Relaxed structures: C2/c PrNbO4(010) on Cmcm Ta3N5(110)

2 cells of PrNbO4(010) on 1 of Ta3N5(110), with [101] along [1-10]; the film is strained by +2.9% and −3.8% in the plane and +0.8% along its normal. The learned potential PET-MAD placed the film on the substrate, for up to three pairs of terminations. DFT then relaxed up to 6 Å on each side of the interface, with the rest of the substrate held and the rest of the film rigid, and the same atoms of each slab alone.

The interface (70 N, 16 Nb, 64 O, 16 Pr and 42 Ta atoms), relaxed in r2SCAN+rVV10:
208
Lattice="5.4743 0 0 0 10.272 0 0 0 60.48" pbc="T T F"
N 0.017 5.902 6.531
N 0.022 9.509 6.533
N 0.725 2.568 6.835
Ta 0.86 7.705 7.067
Ta 1.366 0.642 7.252
Ta 1.364 4.5 7.252
N 2.422 6.398 7.374
N 2.427 9.009 7.37
N 3.302 1.212 7.734
N 3.303 3.927 7.729
Ta 4.069 5.758 8.01
Ta 4.071 9.65 8.012
Ta 4.644 2.568 8.287
N 5.16 7.705 8.559
N 0.367 0.751 8.821
N 0.366 4.384 8.82
N 3.914 5.898 10.125
N 3.913 9.512 10.125
N 4.569 2.568 10.381
Ta 4.955 7.702 10.585
Ta 0.092 0.607 10.812
Ta 0.092 4.526 10.812
N 0.919 6.36 11.165
N 0.922 9.046 11.166
N 1.83 1.224 11.433
N 1.83 3.912 11.433
Ta 2.659 5.753 11.747
Ta 2.659 9.655 11.747
Ta 3.265 2.568 11.976
N 3.649 7.704 12.121
N 4.333 0.757 12.38
N 4.333 4.379 12.38
N 2.53 5.893 13.769
N 2.53 9.515 13.769
N 3.214 2.568 14.027
Ta 3.597 7.704 14.172
Ta 4.203 0.617 14.402
Ta 4.203 4.519 14.402
N 5.033 6.36 14.715
N 5.033 9.048 14.715
N 0.459 1.224 15.056
N 0.459 3.912 15.056
Ta 1.289 5.753 15.37
Ta 1.289 9.655 15.37
Ta 1.895 2.568 15.599
N 2.278 7.704 15.744
N 2.962 0.757 16.003
N 2.962 4.379 16.003
N 1.159 5.893 17.392
N 1.159 9.515 17.392
N 1.843 2.568 17.651
Ta 2.226 7.704 17.796
Ta 2.832 0.617 18.025
Ta 2.832 4.519 18.025
N 3.662 6.36 18.339
N 3.662 9.048 18.339
N 4.563 1.224 18.68
N 4.563 3.912 18.68
Ta 5.392 5.753 18.993
Ta 5.392 9.655 18.993
Ta 0.524 2.568 19.223
N 0.907 7.704 19.368
N 1.591 0.757 19.626
N 1.591 4.379 19.626
N 5.263 5.893 21.015
N 5.263 9.515 21.015
N 0.472 2.568 21.274
Ta 0.856 7.704 21.419
Ta 1.462 0.617 21.648
Ta 1.462 4.519 21.648
N 2.291 6.36 21.962
N 2.291 9.048 21.962
N 3.192 1.224 22.303
N 3.192 3.912 22.303
Ta 4.021 5.753 22.617
Ta 4.021 9.655 22.617
Ta 4.627 2.568 22.846
N 5.011 7.704 22.991
N 0.221 0.757 23.25
N 0.221 4.379 23.25
N 3.892 5.893 24.639
N 3.892 9.515 24.639
N 4.576 2.568 24.897
Ta 4.959 7.704 25.043
Ta 0.091 0.617 25.272
Ta 0.091 4.519 25.272
N 0.917 6.358 25.592
N 0.92 9.052 25.556
N 1.823 1.234 25.905
N 1.823 3.912 25.914
Ta 2.653 5.755 26.234
Ta 2.647 9.672 26.19
Ta 3.269 2.573 26.472
N 3.632 7.685 26.599
N 4.325 0.779 26.871
N 4.321 4.383 26.906
N 2.47 9.518 28.169
N 2.481 5.885 28.266
N 3.172 2.55 28.546
Ta 3.63 7.702 28.667
Ta 4.243 0.596 28.925
Ta 4.229 4.515 28.949
N 5.067 9.047 29.019
N 0.518 3.889 29.419
N 4.966 6.317 29.438
N 0.397 1.209 29.742
Ta 1.404 9.535 29.748
Ta 1.399 5.765 29.88
Ta 1.912 2.548 30.062
N 2.262 7.764 30.132
N 2.915 0.57 30.443
N 2.856 4.403 30.547
O 0.195 9.112 31.85
O 1.319 6.319 31.995
O 1.972 2.214 32.113
O 5.224 3.816 32.151
Pr 3.615 0.258 32.684
Pr 3.491 5.319 32.746
Nb 0.838 7.848 33.02
Nb 0.75 2.949 33.337
O 2.368 8.818 33.658
O 4.837 6.961 33.831
O 4.998 1.68 34.046
O 2.149 3.987 34.186
O 5.16 9.413 34.592
O 2.171 1.19 34.652
O 5.053 4.33 34.743
O 2.034 6.492 34.679
Nb 0.827 0.257 35.577
Nb 0.886 5.371 35.651
Pr 3.596 7.962 35.727
Pr 3.562 2.794 35.836
O 1.685 9.254 36.622
O 0.016 1.5 36.701
O 5.467 6.64 36.671
O 1.715 4.166 36.791
O 2.785 1.456 37.689
O 4.382 4.173 37.686
O 2.785 6.592 37.689
O 4.382 9.309 37.686
Pr 0.844 2.812 38.564
Pr 0.844 7.948 38.564
Nb 3.583 0.244 38.834
Nb 3.583 5.38 38.834
O 4.879 1.313 39.721
O 2.285 4.312 39.721
O 4.879 6.45 39.721
O 2.285 9.448 39.721
O 2.284 1.746 40.389
O 4.88 3.88 40.39
O 2.284 6.881 40.389
O 4.88 9.015 40.39
Nb 3.582 2.813 41.277
Nb 3.582 7.949 41.277
Pr 0.845 0.245 41.547
Pr 0.845 5.381 41.547
O 4.382 1.603 42.422
O 2.785 4.027 42.421
O 4.382 6.739 42.422
O 2.785 9.163 42.421
O 1.645 1.605 43.419
O 0.048 4.024 43.423
O 1.645 6.741 43.419
O 0.048 9.16 43.423
Pr 3.581 0.244 44.297
Pr 3.581 5.38 44.297
Nb 0.845 2.812 44.567
Nb 0.845 7.948 44.567
O 5.023 1.744 45.455
O 2.142 3.881 45.455
O 5.023 6.88 45.455
O 2.142 9.018 45.455
O 2.143 1.311 46.124
O 5.021 4.314 46.123
O 2.143 6.448 46.124
O 5.021 9.45 46.123
Nb 0.845 0.245 47.011
Nb 0.845 5.381 47.011
Pr 3.582 2.813 47.281
Pr 3.582 7.949 47.281
O 0.048 1.459 48.155
O 1.645 4.171 48.156
O 0.048 6.595 48.155
O 1.645 9.307 48.156
O 2.776 1.489 49.23
O 4.389 4.141 49.224
O 2.776 6.625 49.23
O 4.389 9.277 49.224
Pr 0.844 2.814 50.078
Pr 0.844 7.95 50.078
Nb 3.583 0.244 50.343
Nb 3.583 5.38 50.343
O 4.921 1.263 51.209
O 2.243 4.365 51.209
O 4.921 6.399 51.209
O 2.243 9.501 51.209
O 2.278 1.725 51.986
O 4.888 3.904 51.98
O 2.278 6.861 51.986
O 4.888 9.04 51.98
Nb 3.581 2.817 52.86
Nb 3.581 7.953 52.86
Pr 0.843 0.247 53.075
Pr 0.843 5.383 53.075
O 4.613 1.755 53.931
O 2.56 3.889 53.93
O 4.613 6.891 53.931
O 2.56 9.025 53.93

The strained slab of C2/c PrNbO4(010) alone (16 Nb, 64 O and 16 Pr atoms), relaxed in r2SCAN+rVV10:
96
Lattice="5.4743 0 0 0 10.272 0 0 0 35.84" pbc="T T F"
O 1.906 1.841 6.959
O 5.34 3.999 6.957
O 1.906 6.977 6.959
O 5.339 9.135 6.957
Pr 3.624 0.354 7.829
Pr 3.624 5.49 7.829
Nb 0.886 2.922 8.02
Nb 0.886 8.058 8.02
O 5.035 1.847 8.901
O 2.215 3.993 8.899
O 5.035 6.983 8.902
O 2.215 9.13 8.9
O 2.216 1.359 9.683
O 5.035 4.481 9.681
O 2.217 6.495 9.683
O 5.035 9.617 9.681
Nb 0.887 0.354 10.568
Nb 0.887 5.49 10.568
Pr 3.624 2.922 10.784
Pr 3.624 8.058 10.784
O 0.065 1.611 11.658
O 1.71 4.234 11.659
O 0.065 6.747 11.658
O 1.71 9.37 11.659
O 2.827 1.566 12.688
O 4.424 4.282 12.684
O 2.827 6.702 12.688
O 4.424 9.418 12.684
Pr 0.886 2.921 13.562
Pr 0.886 8.057 13.562
Nb 3.624 0.354 13.832
Nb 3.624 5.49 13.832
O 4.92 1.423 14.719
O 2.327 4.421 14.72
O 4.92 6.559 14.719
O 2.327 9.557 14.72
O 2.326 1.855 15.388
O 4.922 3.989 15.389
O 2.326 6.991 15.388
O 4.922 9.125 15.389
Nb 3.624 2.922 16.276
Nb 3.624 8.058 16.276
Pr 0.887 0.355 16.545
Pr 0.887 5.491 16.545
O 4.424 1.712 17.421
O 2.827 4.137 17.42
O 4.424 6.848 17.421
O 2.827 9.273 17.42
O 1.687 1.714 18.418
O 0.09 4.134 18.421
O 1.687 6.851 18.418
O 0.09 9.27 18.421
Pr 3.623 0.353 19.296
Pr 3.623 5.489 19.296
Nb 0.887 2.922 19.566
Nb 0.887 8.058 19.566
O 5.064 1.853 20.453
O 2.183 3.991 20.453
O 5.064 6.989 20.453
O 2.183 9.127 20.453
O 2.185 1.421 21.122
O 5.063 4.423 21.122
O 2.185 6.557 21.122
O 5.063 9.559 21.122
Nb 0.886 0.354 22.01
Nb 0.886 5.49 22.01
Pr 3.624 2.923 22.279
Pr 3.624 8.059 22.279
O 0.09 1.569 23.154
O 1.687 4.28 23.155
O 0.09 6.705 23.154
O 1.687 9.416 23.155
O 2.818 1.599 24.228
O 4.431 4.25 24.223
O 2.818 6.734 24.228
O 4.431 9.386 24.223
Pr 0.886 2.923 25.077
Pr 0.886 8.059 25.077
Nb 3.624 0.354 25.342
Nb 3.624 5.49 25.342
O 4.963 1.372 26.207
O 2.284 4.474 26.208
O 4.963 6.508 26.207
O 2.284 9.61 26.208
O 2.32 1.835 26.984
O 4.929 4.014 26.979
O 2.32 6.971 26.984
O 4.929 9.15 26.979
Nb 3.623 2.927 27.858
Nb 3.623 8.062 27.858
Pr 0.884 0.357 28.073
Pr 0.884 5.493 28.073
O 4.655 1.865 28.929
O 2.602 3.998 28.929
O 4.655 7.001 28.929
O 2.602 9.134 28.929
